Relaxed structures from a DFT study of InMe3 adsorbed on bare NiAl(110)

They can include metastable forms and reference structures, such as a clean host or a free molecule. Learned potentials proposed many of the starting structures, and made any amorphous part.

A slab (Al32C3H9InNi32), relaxed in r2SCAN+rVV10 with the first 32 atoms held:
77
Lattice="11.4299 0 0 -5.7149 8.0822 0 0 0 27" pbc="T T F"
Al 1.429 0 5
Al 4.286 0 5
Al 7.144 0 5
Al 10.001 0 5
Ni 0 2.021 5
Ni 2.857 2.021 5
Ni 5.715 2.021 5
Ni 8.572 2.021 5
Al -1.429 4.041 5
Al 1.429 4.041 5
Al 4.286 4.041 5
Al 7.144 4.041 5
Ni -2.857 6.062 5
Ni 0 6.062 5
Ni 2.857 6.062 5
Ni 5.715 6.062 5
Ni 0 0 7.021
Ni 2.857 0 7.021
Ni 5.715 0 7.021
Ni 8.572 0 7.021
Al -1.429 2.021 7.021
Al 1.429 2.021 7.021
Al 4.286 2.021 7.021
Al 7.144 2.021 7.021
Ni -2.857 4.041 7.021
Ni 0 4.041 7.021
Ni 2.857 4.041 7.021
Ni 5.715 4.041 7.021
Al -4.286 6.062 7.021
Al -1.429 6.062 7.021
Al 1.429 6.062 7.021
Al 4.286 6.062 7.021
Ni 0.007 2.022 8.994
Ni 2.856 2.014 9.012
Ni 5.718 2.018 9.01
Ni 8.565 2.026 9
Al -1.43 4.035 9.033
Al 4.286 4.028 9.029
Ni -2.86 6.052 9.004
Ni 0.003 6.052 9.003
Al -4.283 8.067 9.008
Al -1.427 8.063 9.036
Al 1.426 8.071 9.012
Al 10 0.005 9.06
Al 1.44 4.042 9.054
Al 7.133 4.04 9.053
Ni 5.673 6.05 9.092
Ni 2.9 6.054 9.092
Ni 0.07 0.01 10.91
Ni 8.501 0.009 10.916
Ni -2.845 4.024 10.94
Ni -0.01 4.022 10.941
Ni -2.881 8.054 10.932
Ni 0.022 8.053 10.932
Ni 2.914 4.005 10.976
Ni 5.656 4.007 10.98
Al 4.29 1.935 11.066
Al 1.427 2.017 11.123
Al 7.14 2.02 11.132
Al 10 2.009 11.106
Al -1.43 6.048 11.133
Al 1.402 6.026 11.108
Al 7.163 6.025 11.111
Al 4.283 6.12 11.409
In 4.383 3.842 13.358
C 4.192 6.642 13.413
H 3.762 7.649 13.404
H 5.185 6.721 13.863
H 1.721 3.957 14.104
H 6.938 4.593 14.102
H 3.536 6.079 14.091
H 2.371 2.347 14.457
C 2.577 3.418 14.508
C 6.193 3.948 14.565
H 6.611 2.943 14.656
H 2.747 3.703 15.548
H 5.928 4.321 15.555

A slab (Al32C3H9InNi32), relaxed in r2SCAN+rVV10 with the first 32 atoms held:
77
Lattice="11.4299 0 0 -5.7149 8.0822 0 0 0 27" pbc="T T F"
Al 1.429 0 5
Al 4.286 0 5
Al 7.144 0 5
Al 10.001 0 5
Ni 0 2.021 5
Ni 2.857 2.021 5
Ni 5.715 2.021 5
Ni 8.572 2.021 5
Al -1.429 4.041 5
Al 1.429 4.041 5
Al 4.286 4.041 5
Al 7.144 4.041 5
Ni -2.857 6.062 5
Ni 0 6.062 5
Ni 2.857 6.062 5
Ni 5.715 6.062 5
Ni 0 0 7.021
Ni 2.857 0 7.021
Ni 5.715 0 7.021
Ni 8.572 0 7.021
Al -1.429 2.021 7.021
Al 1.429 2.021 7.021
Al 4.286 2.021 7.021
Al 7.144 2.021 7.021
Ni -2.857 4.041 7.021
Ni 0 4.041 7.021
Ni 2.857 4.041 7.021
Ni 5.715 4.041 7.021
Al -4.286 6.062 7.021
Al -1.429 6.062 7.021
Al 1.429 6.062 7.021
Al 4.286 6.062 7.021
Al 4.289 0.008 9.023
Al 10.002 0.018 9.035
Ni 0.009 2.029 9.012
Ni 2.876 2.034 9.035
Ni 8.568 2.025 9.004
Al -1.427 4.036 9.037
Al 1.434 4.05 9.046
Al 4.284 4.067 9.024
Al 7.142 4.053 9.037
Ni -2.859 6.084 9.029
Ni 0.003 6.082 9.027
Ni 2.85 6.063 9.031
Ni 5.721 6.071 9.005
Al 1.45 0.012 9.064
Al 7.118 0.014 9.064
Ni 5.692 2.047 9.053
Ni 0.011 0.036 10.943
Ni 8.565 0.025 10.94
Ni 8.554 4.032 10.95
Ni 0.016 4.037 10.954
Ni 2.899 4.057 10.996
Ni 5.687 4.055 10.979
Ni -2.798 8.051 11.023
Ni -0.071 8.064 11.037
Al -1.43 2.031 11.138
Al 1.423 2.046 11.111
Al 4.274 2.048 11.11
Al 7.16 2.031 11.094
Al -1.43 5.962 11.055
Al 1.435 6.069 11.126
Al 4.295 6.14 11.069
Al 7.122 6.064 11.127
C 4.261 0.535 12.679
H -2.343 8.049 13.015
H -0.571 8.051 13.034
H 4.256 1.45 13.286
In 4.517 4.341 13.327
H 3.508 6.856 14.024
H 6.19 2.261 14.21
C 3.465 5.872 14.49
H 2.42 5.565 14.565
C 5.574 3.01 14.705
H 6.222 3.665 15.292
H 4.872 2.525 15.385
H 3.905 5.912 15.487

A slab (Al32C3H9InNi32), relaxed in r2SCAN+rVV10 with the first 32 atoms held:
77
Lattice="11.4299 0 0 -5.7149 8.0822 0 0 0 27" pbc="T T F"
Al 1.429 0 5
Al 4.286 0 5
Al 7.144 0 5
Al 10.001 0 5
Ni 0 2.021 5
Ni 2.857 2.021 5
Ni 5.715 2.021 5
Ni 8.572 2.021 5
Al -1.429 4.041 5
Al 1.429 4.041 5
Al 4.286 4.041 5
Al 7.144 4.041 5
Ni -2.857 6.062 5
Ni 0 6.062 5
Ni 2.857 6.062 5
Ni 5.715 6.062 5
Ni 0 0 7.021
Ni 2.857 0 7.021
Ni 5.715 0 7.021
Ni 8.572 0 7.021
Al -1.429 2.021 7.021
Al 1.429 2.021 7.021
Al 4.286 2.021 7.021
Al 7.144 2.021 7.021
Ni -2.857 4.041 7.021
Ni 0 4.041 7.021
Ni 2.857 4.041 7.021
Ni 5.715 4.041 7.021
Al -4.286 6.062 7.021
Al -1.429 6.062 7.021
Al 1.429 6.062 7.021
Al 4.286 6.062 7.021
Al 4.289 0.011 9.013
Al 7.142 0.019 9.037
Al 9.998 0.015 9.008
Ni 5.713 2.031 9.003
Ni 8.574 2.031 9.004
Al 7.145 4.048 9.032
Al 1.429 4.055 9.029
Ni -2.85 6.057 9
Ni -0.003 6.065 9.011
Ni 2.859 6.068 9.012
Ni 5.708 6.06 8.994
Ni 0.041 2.033 9.091
Ni 2.816 2.028 9.092
Al -1.419 4.043 9.053
Al 4.275 4.041 9.053
Al -4.285 8.078 9.06
Ni 5.693 0.03 10.933
Ni 8.595 0.029 10.932
Ni -2.87 4.059 10.94
Ni 5.725 4.061 10.941
Ni -2.784 8.074 10.917
Ni 5.643 8.073 10.909
Ni 0.058 4.075 10.98
Ni 2.802 4.077 10.976
Al 7.144 2.035 11.133
Al -1.448 2.058 11.111
Al 4.314 2.058 11.107
Al -4.285 6.074 11.106
Al -1.425 6.063 11.132
Al 1.425 6.147 11.068
Al 4.288 6.065 11.124
Al 1.432 1.964 11.404
H 1.993 0.434 13.393
C 1.538 1.431 13.404
In 1.318 4.237 13.359
H 0.545 1.325 13.851
H 2.176 2.007 14.088
H -1.211 3.413 14.108
H 3.979 4.146 14.107
C 3.119 4.679 14.51
H 3.315 5.752 14.455
C -0.492 4.092 14.563
H -0.945 5.082 14.636
H 2.951 4.396 15.55
H -0.218 3.744 15.56

A slab (Al32C3H9InNi32), relaxed in r2SCAN+rVV10 with the first 32 atoms held:
77
Lattice="11.4299 0 0 -5.7149 8.0822 0 0 0 27" pbc="T T F"
Al 1.429 0 5
Al 4.286 0 5
Al 7.144 0 5
Al 10.001 0 5
Ni 0 2.021 5
Ni 2.857 2.021 5
Ni 5.715 2.021 5
Ni 8.572 2.021 5
Al -1.429 4.041 5
Al 1.429 4.041 5
Al 4.286 4.041 5
Al 7.144 4.041 5
Ni -2.857 6.062 5
Ni 0 6.062 5
Ni 2.857 6.062 5
Ni 5.715 6.062 5
Ni 0 0 7.021
Ni 2.857 0 7.021
Ni 5.715 0 7.021
Ni 8.572 0 7.021
Al -1.429 2.021 7.021
Al 1.429 2.021 7.021
Al 4.286 2.021 7.021
Al 7.144 2.021 7.021
Ni -2.857 4.041 7.021
Ni 0 4.041 7.021
Ni 2.857 4.041 7.021
Ni 5.715 4.041 7.021
Al -4.286 6.062 7.021
Al -1.429 6.062 7.021
Al 1.429 6.062 7.021
Al 4.286 6.062 7.021
Al 4.286 0.005 9.034
Al 10.002 0.018 9.024
Ni -0.016 2.034 9.041
Ni 2.861 2.026 9.008
Ni 5.713 2.031 9.009
Ni 8.585 2.044 9.045
Al 4.286 4.043 9.036
Al -1.427 4.069 9.042
Al 1.435 4.055 9.029
Al 7.137 4.053 9.01
Ni -2.865 6.066 9.023
Ni 0.005 6.074 9.019
Ni 2.863 6.09 9.032
Ni 5.714 6.081 9.037
Al 1.409 0.021 9.069
Al 7.164 0.006 9.071
Ni 2.88 0.027 10.948
Ni 5.692 0.002 10.949
Ni 0.02 4.066 10.946
Ni 8.653 0.003 11.032
Ni 11.356 0.009 11.03
Ni 2.843 4.043 10.952
Ni 5.751 4.041 10.962
Ni 8.53 4.065 10.961
Al 1.452 2.04 11.101
Al 4.295 2.041 11.142
Al 7.118 1.996 11.067
Al -1.434 2.113 11.121
Al 4.291 5.978 11.065
Al -4.28 6.122 11.094
Al -1.438 6.066 11.148
Al 1.428 6.082 11.134
C 10.004 0.639 12.703
H 10.902 0.085 13.04
H 9.131 0.078 13.077
H 10.012 1.574 13.286
In 7.147 4.053 13.287
H 7.173 1.334 14.027
H -4.126 6.749 14.058
C 6.898 5.85 14.522
C 7.291 2.276 14.562
H 5.829 5.99 14.701
H 8.255 2.288 15.074
H 6.5 2.36 15.31
H 7.397 5.678 15.477

A slab (Al32C3H9InNi32), relaxed in r2SCAN+rVV10 with the first 32 atoms held:
77
Lattice="11.4299 0 0 -5.7149 8.0822 0 0 0 27" pbc="T T F"
Al 1.429 0 5
Al 4.286 0 5
Al 7.144 0 5
Al 10.001 0 5
Ni 0 2.021 5
Ni 2.857 2.021 5
Ni 5.715 2.021 5
Ni 8.572 2.021 5
Al -1.429 4.041 5
Al 1.429 4.041 5
Al 4.286 4.041 5
Al 7.144 4.041 5
Ni -2.857 6.062 5
Ni 0 6.062 5
Ni 2.857 6.062 5
Ni 5.715 6.062 5
Ni 0 0 7.021
Ni 2.857 0 7.021
Ni 5.715 0 7.021
Ni 8.572 0 7.021
Al -1.429 2.021 7.021
Al 1.429 2.021 7.021
Al 4.286 2.021 7.021
Al 7.144 2.021 7.021
Ni -2.857 4.041 7.021
Ni 0 4.041 7.021
Ni 2.857 4.041 7.021
Ni 5.715 4.041 7.021
Al -4.286 6.062 7.021
Al -1.429 6.062 7.021
Al 1.429 6.062 7.021
Al 4.286 6.062 7.021
Al 1.421 0.014 9.031
Al 4.284 0.03 9.039
Al 7.15 0.014 9.009
Al 10.004 0.002 9.035
Ni -0.003 2.049 9.034
Ni 2.851 2.031 9.027
Ni 5.721 2.027 9.023
Ni 8.577 2.043 9.031
Al 4.286 4.046 9.033
Al -1.426 4.06 9.024
Ni -2.842 6.078 9.039
Ni -0.014 6.085 9.041
Ni 2.86 6.073 9.012
Ni 5.711 6.068 9.013
Al 1.409 4.048 9.072
Al 7.162 4.064 9.068
Ni 2.84 0.024 10.944
Ni 2.88 4.048 10.949
Ni 5.694 4.067 10.948
Ni 0.012 0.004 10.952
Ni 5.756 0.026 10.957
Ni 8.535 0.002 10.96
Ni -0.078 4.038 11.036
Ni -2.779 4.056 11.024
Al 9.994 1.936 11.069
Al 1.433 2.039 11.138
Al 7.143 2.084 11.091
Al 1.451 6.04 11.066
Al 4.28 6.082 11.146
Al 7.12 6.083 11.107
Al -1.422 6.158 11.123
Al 4.292 2.029 11.151
C -1.43 4.678 12.7
H -2.32 4.133 13.062
H -0.548 4.111 13.053
In 7.122 0.016 13.28
H -1.411 5.615 13.281
H 6.843 2.704 14.049
H 1.462 5.371 13.999
C 7.276 1.821 14.519
C 1.353 6.308 14.545
H 8.334 2.002 14.719
H 0.413 6.3 15.1
H 2.176 6.399 15.256
H 6.766 1.628 15.464

A slab (Al32C3H9InNi32), relaxed in r2SCAN+rVV10 with the first 32 atoms held:
77
Lattice="11.4299 0 0 -5.7149 8.0822 0 0 0 27" pbc="T T F"
Al 1.429 0 5
Al 4.286 0 5
Al 7.144 0 5
Al 10.001 0 5
Ni 0 2.021 5
Ni 2.857 2.021 5
Ni 5.715 2.021 5
Ni 8.572 2.021 5
Al -1.429 4.041 5
Al 1.429 4.041 5
Al 4.286 4.041 5
Al 7.144 4.041 5
Ni -2.857 6.062 5
Ni 0 6.062 5
Ni 2.857 6.062 5
Ni 5.715 6.062 5
Ni 0 0 7.021
Ni 2.857 0 7.021
Ni 5.715 0 7.021
Ni 8.572 0 7.021
Al -1.429 2.021 7.021
Al 1.429 2.021 7.021
Al 4.286 2.021 7.021
Al 7.144 2.021 7.021
Ni -2.857 4.041 7.021
Ni 0 4.041 7.021
Ni 2.857 4.041 7.021
Ni 5.715 4.041 7.021
Al -4.286 6.062 7.021
Al -1.429 6.062 7.021
Al 1.429 6.062 7.021
Al 4.286 6.062 7.021
Al 4.289 0.019 9.024
Al 10.001 0.005 9.033
Ni -0.004 2.027 9.014
Ni 2.872 2.037 9.039
Ni 5.702 2.044 9.041
Ni 8.575 2.032 9.012
Al -1.426 4.043 9.035
Al 1.421 4.055 9.031
Al 4.284 4.071 9.04
Al 7.15 4.055 9.009
Ni -2.853 6.083 9.031
Ni -0.003 6.09 9.034
Ni 2.851 6.072 9.027
Ni 5.721 6.069 9.023
Al 1.447 0.022 9.068
Al 7.125 0.007 9.072
Ni 8.596 0.007 10.949
Ni 11.41 0.026 10.948
Ni 2.84 4.065 10.944
Ni 2.936 0.015 11.024
Ni 0.012 4.045 10.952
Ni 8.535 4.043 10.96
Ni 5.756 4.067 10.957
Ni -0.079 8.079 11.036
Al -1.435 2.041 11.146
Al 1.405 2.042 11.107
Al 7.166 1.998 11.065
Al 4.293 2.117 11.122
Al -1.436 5.977 11.069
Al -4.287 6.125 11.091
Al 1.433 6.08 11.138
Al 4.293 6.07 11.151
C 4.285 0.637 12.7
H 3.393 0.095 13.061
H 5.165 0.068 13.053
H 4.305 1.574 13.28
In 7.123 4.054 13.28
H 7.156 1.327 14.001
H -4.547 6.742 14.06
C 7.047 2.264 14.545
C -4.123 5.852 14.524
H -3.06 6.018 14.716
H 6.1 2.263 15.09
H 7.862 2.351 15.266
H 6.802 5.662 15.472

A slab (Al32C3H9InNi32), relaxed in r2SCAN+rVV10 with the first 32 atoms held:
77
Lattice="11.4299 0 0 -5.7149 8.0822 0 0 0 27" pbc="T T F"
Al 1.429 0 5
Al 4.286 0 5
Al 7.144 0 5
Al 10.001 0 5
Ni 0 2.021 5
Ni 2.857 2.021 5
Ni 5.715 2.021 5
Ni 8.572 2.021 5
Al -1.429 4.041 5
Al 1.429 4.041 5
Al 4.286 4.041 5
Al 7.144 4.041 5
Ni -2.857 6.062 5
Ni 0 6.062 5
Ni 2.857 6.062 5
Ni 5.715 6.062 5
Ni 0 0 7.021
Ni 2.857 0 7.021
Ni 5.715 0 7.021
Ni 8.572 0 7.021
Al -1.429 2.021 7.021
Al 1.429 2.021 7.021
Al 4.286 2.021 7.021
Al 7.144 2.021 7.021
Ni -2.857 4.041 7.021
Ni 0 4.041 7.021
Ni 2.857 4.041 7.021
Ni 5.715 4.041 7.021
Al -4.286 6.062 7.021
Al -1.429 6.062 7.021
Al 1.429 6.062 7.021
Al 4.286 6.062 7.021
Al 7.142 0.005 9.037
Ni 2.838 2.006 9.036
Ni 5.706 2.012 9.012
Ni 8.577 2.015 9.005
Al 1.425 4.033 9.023
Al 7.143 4.023 9.035
Ni -0.003 6.042 9.027
Ni 2.859 6.04 9.029
Ni -2.849 6.06 9.03
Ni 5.709 6.052 9.006
Al -4.284 8.057 9.024
Al -1.434 8.073 9.046
Al 4.287 8.07 9.036
Ni 0.023 1.994 9.053
Al -1.402 4.027 9.064
Al 4.265 4.029 9.063
Ni 5.704 4.006 10.94
Ni 8.58 4.016 10.939
Ni 5.699 0.005 10.955
Ni 8.591 0.009 10.95
Ni 0.071 4.06 11.036
Ni 2.796 4.072 11.022
Ni -5.69 8.069 10.976
Ni -2.899 8.066 10.996
Al 1.44 1.991 11.112
Al 4.292 1.996 11.111
Al 7.144 2.01 11.138
Al 9.986 2.01 11.096
Al 7.136 5.984 11.069
Al -1.435 6.055 11.128
Al 4.308 6.059 11.127
Al 1.43 6.161 11.055
C 1.457 3.506 12.677
H 0.574 4.068 13.037
H 2.345 4.074 13.013
H 1.466 2.588 13.279
In -4.541 7.762 13.327
H 7.745 5.162 13.956
H -0.417 1.786 14.287
C -3.613 6.125 14.459
H -2.558 6.374 14.591
C 0.235 1.048 14.752
H 11.067 0.41 15.407
H 0.989 1.551 15.361
H -4.098 6.073 15.435

A slab (Al32C3H9InNi32), relaxed in r2SCAN+rVV10 with the first 32 atoms held:
77
Lattice="11.4299 0 0 -5.7149 8.0822 0 0 0 27" pbc="T T F"
Al 1.429 0 5
Al 4.286 0 5
Al 7.144 0 5
Al 10.001 0 5
Ni 0 2.021 5
Ni 2.857 2.021 5
Ni 5.715 2.021 5
Ni 8.572 2.021 5
Al -1.429 4.041 5
Al 1.429 4.041 5
Al 4.286 4.041 5
Al 7.144 4.041 5
Ni -2.857 6.062 5
Ni 0 6.062 5
Ni 2.857 6.062 5
Ni 5.715 6.062 5
Ni 0 0 7.021
Ni 2.857 0 7.021
Ni 5.715 0 7.021
Ni 8.572 0 7.021
Al -1.429 2.021 7.021
Al 1.429 2.021 7.021
Al 4.286 2.021 7.021
Al 7.144 2.021 7.021
Ni -2.857 4.041 7.021
Ni 0 4.041 7.021
Ni 2.857 4.041 7.021
Ni 5.715 4.041 7.021
Al -4.286 6.062 7.021
Al -1.429 6.062 7.021
Al 1.429 6.062 7.021
Al 4.286 6.062 7.021
Ni 0.001 2.002 9.037
Ni 2.852 1.993 9.032
Ni 5.709 2.009 9.019
Ni 8.58 2.017 9.023
Al -1.422 4.03 9.01
Al 1.429 4.04 9.036
Al 4.28 4.028 9.029
Al 7.142 4.014 9.042
Ni -2.87 6.039 9.045
Ni 5.731 6.049 9.041
Ni 0.001 6.052 9.009
Ni 2.854 6.056 9.008
Al -4.287 8.065 9.023
Al 1.428 8.078 9.034
Al -1.449 8.076 9.071
Al 4.305 8.061 9.069
Ni 5.695 4.017 10.946
Ni 0.023 8.08 10.95
Ni 2.835 8.055 10.948
Ni -2.815 4.018 10.961
Ni -0.036 4.041 10.962
Ni 2.872 4.04 10.952
Ni -5.641 8.074 11.029
Ni -2.939 8.08 11.032
Al 4.287 2 11.134
Al 7.153 2.016 11.148
Al 9.995 1.961 11.094
Al 1.425 2.105 11.065
Al 1.42 6.042 11.142
Al 4.263 6.043 11.101
Al 7.148 5.969 11.121
Al -1.403 6.086 11.067
C -4.289 7.443 12.703
H -5.187 7.996 13.041
H -3.416 8.004 13.078
In -1.433 4.028 13.287
H -4.297 6.507 13.285
H -1.454 6.745 14.032
H 9.825 1.334 14.061
C -1.181 2.229 14.518
C -1.575 5.803 14.566
H -0.111 2.077 14.677
H -2.54 5.793 15.076
H -0.785 5.717 15.315
H -1.66 2.405 15.482

A slab (Al32C3H9InNi32), relaxed in r2SCAN+rVV10 with the first 32 atoms held:
77
Lattice="11.4299 0 0 -5.7149 8.0822 0 0 0 27" pbc="T T F"
Al 1.429 0 5
Al 4.286 0 5
Al 7.144 0 5
Al 10.001 0 5
Ni 0 2.021 5
Ni 2.857 2.021 5
Ni 5.715 2.021 5
Ni 8.572 2.021 5
Al -1.429 4.041 5
Al 1.429 4.041 5
Al 4.286 4.041 5
Al 7.144 4.041 5
Ni -2.857 6.062 5
Ni 0 6.062 5
Ni 2.857 6.062 5
Ni 5.715 6.062 5
Ni 0 0 7.021
Ni 2.857 0 7.021
Ni 5.715 0 7.021
Ni 8.572 0 7.021
Al -1.429 2.021 7.021
Al 1.429 2.021 7.021
Al 4.286 2.021 7.021
Al 7.144 2.021 7.021
Ni -2.857 4.041 7.021
Ni 0 4.041 7.021
Ni 2.857 4.041 7.021
Ni 5.715 4.041 7.021
Al -4.286 6.062 7.021
Al -1.429 6.062 7.021
Al 1.429 6.062 7.021
Al 4.286 6.062 7.021
Al 1.427 0.012 9.037
Al 7.149 0.009 9.046
Al 9.999 0.025 9.024
Ni 0.006 2.03 9.006
Ni 2.856 2.043 9.029
Ni 5.718 2.041 9.027
Ni 8.565 2.022 9.03
Al 4.289 4.049 9.023
Al -1.428 4.059 9.035
Ni -2.862 6.067 9.005
Ni 0.009 6.07 9.012
Ni 2.877 6.076 9.035
Al -1.427 8.077 9.037
Al 1.45 4.053 9.064
Al 7.118 4.055 9.064
Ni 5.692 6.088 9.053
Ni -2.865 4.066 10.94
Ni 0.011 4.077 10.942
Ni 8.614 0.016 10.996
Ni 11.402 0.014 10.979
Ni 2.918 4.01 11.022
Ni 5.644 4.022 11.036
Ni -2.876 8.073 10.95
Ni 0.016 8.078 10.954
Al 4.285 1.921 11.055
Al 1.407 2.023 11.128
Al 7.15 2.028 11.127
Al -1.42 2.098 11.07
Al -4.271 6.072 11.095
Al -1.43 6.072 11.138
Al 1.423 6.087 11.111
Al 4.274 6.09 11.111
C 4.26 4.575 12.678
H 3.372 4.008 13.014
H 5.143 4.011 13.035
In 10.238 0.307 13.327
H 4.253 5.492 13.283
H 9.298 2.859 13.999
H 6.164 6.3 14.247
C 9.232 1.882 14.477
H 8.18 1.603 14.563
C 5.528 7.041 14.729
H -5.28 7.69 15.349
H 4.8 6.546 15.374
H 9.681 1.92 15.47

A slab (Al32C3H9InNi32), relaxed in rev-vdW-DF2 with the first 32 atoms held:
77
Lattice="11.5225 0 0 -5.7612 8.1476 0 0 0 27.2187" pbc="T T F"
Al 1.441 0 5.04
Al 4.321 0 5.04
Al 7.202 0 5.04
Al 10.082 0 5.04
Ni 0 2.037 5.04
Ni 2.88 2.037 5.04
Ni 5.761 2.037 5.04
Ni 8.641 2.037 5.04
Al -1.441 4.074 5.04
Al 1.441 4.074 5.04
Al 4.321 4.074 5.04
Al 7.202 4.074 5.04
Ni -2.88 6.111 5.04
Ni 0 6.111 5.04
Ni 2.88 6.111 5.04
Ni 5.761 6.111 5.04
Ni 0 0 7.078
Ni 2.88 0 7.078
Ni 5.761 0 7.078
Ni 8.641 0 7.078
Al -1.441 2.037 7.078
Al 1.441 2.037 7.078
Al 4.321 2.037 7.078
Al 7.202 2.037 7.078
Ni -2.88 4.074 7.078
Ni 0 4.074 7.078
Ni 2.88 4.074 7.078
Ni 5.761 4.074 7.078
Al -4.321 6.111 7.078
Al -1.441 6.111 7.078
Al 1.441 6.111 7.078
Al 4.321 6.111 7.078
Al 1.421 0.025 9.142
Al 4.321 0.005 9.11
Al 7.221 0.007 9.144
Al 10.083 0.021 9.098
Ni 2.885 2.044 9.076
Ni 5.76 2.049 9.078
Ni -0.016 2.052 9.114
Ni 8.655 2.061 9.118
Al -1.44 4.104 9.117
Al 1.448 4.089 9.105
Al 4.321 4.077 9.111
Al 7.194 4.087 9.087
Ni -2.89 6.115 9.094
Ni 0.007 6.124 9.089
Ni 2.888 6.142 9.102
Ni 5.759 6.131 9.105
Ni 2.903 0.031 11.041
Ni 5.74 0.004 11.043
Ni 0.019 4.102 11.039
Ni 2.868 4.077 11.046
Ni 8.715 0.003 11.117
Ni 11.455 0.015 11.114
Ni 5.796 4.074 11.059
Ni 8.599 4.103 11.057
Al 7.178 2.013 11.158
Al -1.446 2.132 11.216
Al 1.464 2.059 11.202
Al 4.329 2.058 11.243
Al 4.327 6.032 11.163
Al 1.44 6.133 11.238
Al -4.317 6.178 11.184
Al -1.449 6.119 11.25
C 10.092 0.667 12.823
H 9.209 0.101 13.187
H 10.992 0.105 13.162
H 10.101 1.605 13.413
In 7.197 4.095 13.411
H 7.141 1.359 14.119
H -4.081 6.805 14.147
C 7.014 5.922 14.64
C 7.281 2.292 14.68
H 5.945 6.093 14.836
H 8.25 2.273 15.199
H 6.481 2.387 15.428
H -3.991 5.745 15.592

A slab (Al32C3H9InNi32), relaxed in vdW-DF2 with the first 32 atoms held:
77
Lattice="11.7522 0 0 -5.8761 8.3101 0 0 0 27.7614" pbc="T T F"
Al 1.469 0 5.141
Al 4.407 0 5.141
Al 7.346 0 5.141
Al 10.283 0 5.141
Ni 0 2.078 5.141
Ni 2.938 2.078 5.141
Ni 5.876 2.078 5.141
Ni 8.814 2.078 5.141
Al -1.469 4.155 5.141
Al 1.469 4.155 5.141
Al 4.407 4.155 5.141
Al 7.346 4.155 5.141
Ni -2.938 6.233 5.141
Ni 0 6.233 5.141
Ni 2.938 6.233 5.141
Ni 5.876 6.233 5.141
Ni 0 0 7.219
Ni 2.938 0 7.219
Ni 5.876 0 7.219
Ni 8.814 0 7.219
Al -1.469 2.078 7.219
Al 1.469 2.078 7.219
Al 4.407 2.078 7.219
Al 7.346 2.078 7.219
Ni -2.938 4.155 7.219
Ni 0 4.155 7.219
Ni 2.938 4.155 7.219
Ni 5.876 4.155 7.219
Al -4.407 6.233 7.219
Al -1.469 6.233 7.219
Al 1.469 6.233 7.219
Al 4.407 6.233 7.219
Ni 2.944 2.084 9.242
Ni 0.001 6.237 9.242
Ni 2.937 6.222 9.245
Ni 5.879 6.217 9.241
Al 1.473 0.019 9.283
Al 4.408 0.002 9.296
Ni -0.034 2.084 9.31
Ni 5.879 2.093 9.26
Ni 8.839 2.084 9.297
Al -1.479 4.156 9.341
Al 1.47 4.151 9.303
Al 4.411 4.159 9.315
Al 7.345 4.153 9.29
Ni -2.941 6.229 9.254
Al 1.466 8.306 9.289
Al 4.405 8.309 9.304
Ni 0.007 0.018 11.229
Ni 2.933 8.301 11.244
Ni 2.95 0.012 11.258
Ni 0.015 4.163 11.263
Ni 2.945 4.169 11.28
Ni 5.895 4.165 11.318
Ni 8.755 4.171 11.308
Ni -0.009 8.3 11.262
Al 7.342 2.04 11.381
Al 1.494 2.087 11.434
Al -4.413 6.292 11.392
Al 4.406 2.083 11.457
Al -1.472 6.225 11.468
Al 1.469 6.236 11.473
Al 4.415 6.248 11.458
Al -1.47 2.089 11.949
In 7.133 4.231 13.817
C -1.383 1.989 13.972
H -0.493 1.433 14.281
H 9.493 1.472 14.374
H -1.33 2.991 14.409
H 6.886 1.476 14.498
H -3.265 6.488 14.818
H 6.748 6.859 14.761
C -4.264 6.105 15.027
C 6.705 2.395 15.053
H 5.655 2.445 15.347
H 7.339 2.433 15.94
H 7.398 5.845 16.081
